Relaxed surfaces of ZrWC2 (P63/mmc)

Miller indices refer to the conventional cell with roughly a = 3.1 Å, c = 11.0 Å. A slab's termination, or an adsorbate's site, needn't be the most stable one. Unless it was free, the lattice is the bulk crystal's, which may come from another functional.

A (10-12) slab (20 C, 10 W and 10 Zr atoms), relaxed in r2SCAN:
40
Lattice="3.1449 0 0 0 11.9672 0 0 0 27.5992" pbc="T T F"
C 0 2.245 7.641
W 0 0.704 8.739
Zr 1.572 3.378 8.749
C 1.572 11.128 8.664
Zr 0 9.552 8.937
C 1.572 7.666 9.106
W 0 6.39 9.529
C 1.572 1.442 10.001
C 0 4.338 10.277
W 1.572 11.409 11.025
C 0 9.911 11.171
Zr 0 2.325 11.362
Zr 1.572 8.296 11.4
C 0 6.589 11.553
W 1.572 5.022 11.752
C 0 0.182 12.372
C 1.572 3.118 12.825
W 0 10.197 13.399
C 1.572 8.677 13.642
Zr 1.572 1.025 13.8
Zr 0 7.008 13.8
C 1.572 5.34 13.957
W 0 3.82 14.2
C 1.572 10.899 14.775
C 0 1.868 15.228
W 1.572 8.995 15.847
C 0 7.428 16.046
Zr 1.572 5.721 16.199
Zr 0 11.692 16.238
C 0 4.106 16.428
W 1.572 2.608 16.574
C 0 9.679 17.322
C 1.572 0.608 17.598
W 0 7.626 18.071
C 1.572 6.35 18.494
Zr 0 4.464 18.662
W 0 1.346 18.861
C 1.572 2.889 18.935
Zr 1.572 10.638 18.85
C 0 11.771 19.958

A (10-13) slab (40 C, 20 W and 20 Zr atoms), relaxed in r2SCAN:
80
Lattice="6.2898 0 0 1.5725 13.4277 0 0 0 25.8065" pbc="T T F"
Zr 6.292 4.289 7.625
C 3.145 1.575 8.137
C 6.296 1.936 8.138
C 3.144 8.219 8.353
C 6.29 8.352 8.463
W 1.517 6.968 8.619
W 4.771 6.969 8.618
Zr 1.573 10.223 8.59
Zr 4.717 10.225 8.583
C 3.123 11.831 8.581
C 6.311 11.822 8.592
W 4.714 13.32 8.942
W 1.58 13.399 8.887
C 1.579 4.796 8.981
C 4.711 4.795 8.979
Zr 1.624 2.573 9.55
Zr 4.665 2.566 9.541
C 1.551 0.332 10.315
C 4.74 0.328 10.311
W 3.146 5.187 10.504
W 6.289 5.219 10.578
C 1.565 6.794 10.634
C 4.725 6.794 10.634
Zr 3.146 8.504 10.766
Zr 6.288 8.522 10.798
C 1.576 10.139 10.843
C 4.713 10.142 10.832
W 3.135 11.638 10.945
W 6.299 11.639 10.945
C 3.147 3.139 11.197
C 6.289 3.135 11.196
Zr 3.145 0.923 11.824
Zr 6.29 0.95 11.816
C 1.571 12.106 12.418
C 4.719 12.102 12.416
W 1.568 3.582 12.711
W 4.723 3.579 12.712
C 3.145 5.119 12.731
C 6.29 5.114 12.775
Zr 1.572 6.798 12.903
Zr 4.717 6.798 12.903
C 3.145 8.482 13.032
C 6.289 8.477 13.075
W 1.577 10.015 13.095
W 4.712 10.017 13.095
C 1.574 1.491 13.388
C 4.716 1.495 13.39
Zr 3.144 12.647 13.99
Zr 6.29 12.674 13.983
C 3.146 10.462 14.61
C 6.288 10.458 14.609
W 3.135 1.958 14.862
W 6.3 1.959 14.862
C 1.569 3.458 14.964
C 4.721 3.455 14.974
Zr 3.147 5.075 15.008
Zr 6.289 5.093 15.04
C 1.58 6.803 15.172
C 4.71 6.802 15.173
W 3.146 8.378 15.229
W 6.289 8.409 15.302
C 1.594 13.265 15.492
C 4.695 13.269 15.496
Zr 1.521 11.024 16.257
Zr 4.77 11.031 16.266
C 1.566 8.801 16.825
C 4.723 8.802 16.828
W 1.565 0.198 16.919
W 4.721 0.277 16.864
C 3.124 1.775 17.214
C 6.312 1.766 17.226
Zr 1.572 3.374 17.217
Zr 4.718 3.372 17.224
W 1.628 6.629 17.188
W 4.664 6.628 17.188
C 3.145 5.245 17.343
C 6.29 5.378 17.453
C 3.139 11.661 17.668
C 6.289 12.021 17.669
Zr 3.143 9.308 18.181

A (10-11) slab (16 C, 8 W and 8 Zr atoms), relaxed in r2SCAN with the first 15 atoms held:
32
Lattice="3.1449 0 0 1.5725 10.9981 0 0 0 26.5635" pbc="T T F"
C 3.145 5.627 11.147
Zr 1.572 9.649 11.238
C 1.572 2.673 11.329
C 3.145 8.06 11.769
W 1.572 6.619 12.338
Zr 3.145 3.813 12.558
W 1.572 1.007 12.778
C 1.572 10.564 13.346
C 1.572 4.953 13.786
Zr 3.145 8.975 13.877
C 3.145 1.999 13.968
C 1.572 7.385 14.408
W 3.145 5.944 14.976
Zr 1.572 3.138 15.196
W 3.145 0.333 15.416
W 1.572 2.185 7.806
C 3.145 0.777 8.02
Zr 3.145 10.245 8.608
C 3.145 3.342 8.672
C 1.572 8.555 9.144
Zr 1.572 4.48 9.838
W 3.145 7.382 9.859
W 3.145 1.641 10.161
C 1.572 0.209 10.671
C 3.145 9.891 15.986
C 3.145 4.243 16.368
Zr 1.572 8.258 16.535
C 1.572 1.353 16.65
C 3.145 6.74 17.185
W 1.572 5.222 17.457
Zr 3.145 2.586 17.881
C 1.572 3.92 18.83

A (20-23) slab (36 C, 18 W and 18 Zr atoms), relaxed in r2SCAN with the first 27 atoms held:
72
Lattice="3.1449 0 0 1.5725 22.8238 0 0 0 27.9017" pbc="T T F"
C 3.145 10.614 11.713
Zr 1.572 8.974 12.056
C 3.145 7.334 12.4
W 1.572 0.212 12.586
C 3.145 12.959 12.612
Zr 3.145 3.025 12.692
W 1.572 5.837 12.798
C 1.572 15.914 12.772
C 1.572 21.539 12.984
Zr 3.145 19.899 13.328
C 1.572 18.259 13.671
C 3.145 1.06 13.883
W 3.145 11.137 13.858
C 1.572 4.015 14.044
Zr 1.572 13.949 13.964
W 3.145 16.761 14.07
C 1.572 9.639 14.256
Zr 3.145 7.999 14.599
C 1.572 6.359 14.943
W 1.572 22.061 15.129
Zr 1.572 2.05 15.235
C 1.572 11.984 15.155
W 3.145 4.862 15.341
C 3.145 14.939 15.316
C 3.145 20.564 15.527
Zr 1.572 18.924 15.871
C 3.145 17.284 16.214
C 3.145 14.495 7.707
C 3.145 0.514 7.832
W 1.572 1.94 7.769
Zr 3.145 21.756 8.259
C 1.572 20.015 8.61
Zr 1.572 15.735 8.697
C 3.145 2.997 8.755
W 3.145 13.079 8.961
C 1.572 11.54 9.056
W 3.145 18.771 9.176
Zr 3.145 10.008 9.509
C 1.572 8.148 9.845
W 3.145 1.143 10.048
Zr 1.572 4.007 10.039
C 1.572 13.948 10.139
C 3.145 16.84 10.122
W 3.145 6.92 10.403
C 3.145 22.493 10.412
Zr 1.572 20.899 10.816
C 3.145 19.225 11.151
C 1.572 2.058 11.296
W 1.572 12.076 11.374
Zr 3.145 14.97 11.406
C 3.145 4.979 11.457
W 1.572 17.689 11.516
C 1.572 0.102 16.514
C 3.145 2.995 16.539
W 1.572 10.138 16.496
Zr 3.145 12.923 16.475
W 1.572 15.816 16.548
C 3.145 8.654 16.845
Zr 1.572 6.977 17.162
W 3.145 20.979 17.521
C 3.145 5.392 17.611
W 1.572 3.862 17.714
C 3.145 11.021 17.797
C 1.572 13.95 17.754
Zr 3.145 1.204 17.954
C 1.572 19.755 18.082
Zr 3.145 17.884 18.418
C 1.572 16.346 18.876
C 1.572 2.424 18.956
W 3.145 14.803 18.955
Zr 1.572 12.137 19.101
C 3.145 13.38 20.184

A (11-28) slab (44 C, 22 W and 22 Zr atoms), relaxed in r2SCAN:
88
Lattice="5.4472 0 0 0 16.4861 0 0 0 25.2801" pbc="T T F"
C 1.744 5.86 7.505
C 3.703 14.103 7.505
Zr 2.782 0.124 7.609
C 1.893 2.1 7.561
Zr 2.665 8.367 7.609
C 3.554 10.343 7.561
W 1.036 4.042 7.833
W 4.412 12.285 7.833
C 4.646 4.603 8.474
C 0.801 12.846 8.474
C 4.558 0.795 8.557
Zr 0.076 6.916 8.611
C 0.889 9.038 8.557
Zr 5.371 15.159 8.611
W 3.664 2.754 8.74
W 1.783 10.997 8.74
Zr 2.812 5.699 9.516
C 3.636 7.833 9.55
Zr 2.635 13.942 9.516
C 1.811 16.076 9.55
W 0.898 1.563 9.561
C 1.855 3.61 9.621
W 4.55 9.806 9.561
C 3.593 11.853 9.621
W 3.644 0.362 10.603
C 4.541 2.367 10.596
C 0.922 6.619 10.629
W 1.804 8.605 10.603
C 0.906 10.61 10.596
C 4.525 14.862 10.629
Zr 0.042 4.513 10.664
Zr 5.405 12.756 10.664
C 1.804 1.174 11.531
C 3.643 9.417 11.531
Zr 2.746 3.294 11.637
W 4.535 7.41 11.591
Zr 2.702 11.537 11.637
W 0.912 15.653 11.591
C 3.638 5.41 11.681
C 1.809 13.653 11.681
Zr 0 2.088 12.64
W 1.824 6.209 12.64
C 0.906 8.211 12.558
Zr 0 10.331 12.64
W 3.623 14.452 12.64
C 4.541 16.454 12.558
C 0.906 4.208 12.722
C 4.541 12.451 12.722
Zr 2.702 0.881 13.643
C 3.638 7.009 13.6
Zr 2.746 9.124 13.643
C 1.809 15.252 13.6
C 3.643 3.002 13.749
W 4.535 5.009 13.689
C 1.804 11.245 13.749
W 0.912 13.252 13.689
Zr 0.042 7.905 14.616
Zr 5.405 16.148 14.616
C 0.906 1.809 14.684
W 1.804 3.814 14.677
C 0.922 5.799 14.651
C 4.541 10.052 14.684
W 3.644 12.057 14.677
C 4.525 14.042 14.651
C 3.593 0.566 15.659
W 4.55 2.612 15.719
C 3.636 4.586 15.73
C 1.855 8.809 15.659
W 0.898 10.855 15.719
C 1.811 12.829 15.73
Zr 2.812 6.719 15.764
Zr 2.635 14.962 15.764
W 1.783 1.421 16.54
W 3.664 9.664 16.54
C 0.889 3.38 16.723
Zr 0.076 5.502 16.669
C 4.558 11.623 16.723
Zr 5.371 13.745 16.669
C 4.646 7.815 16.806
C 0.801 16.058 16.806
W 4.412 0.134 17.447
W 1.036 8.377 17.447
C 3.554 2.075 17.719
Zr 2.665 4.052 17.671
C 1.893 10.318 17.719
Zr 2.782 12.295 17.671
C 1.744 6.558 17.776
C 3.703 14.801 17.776
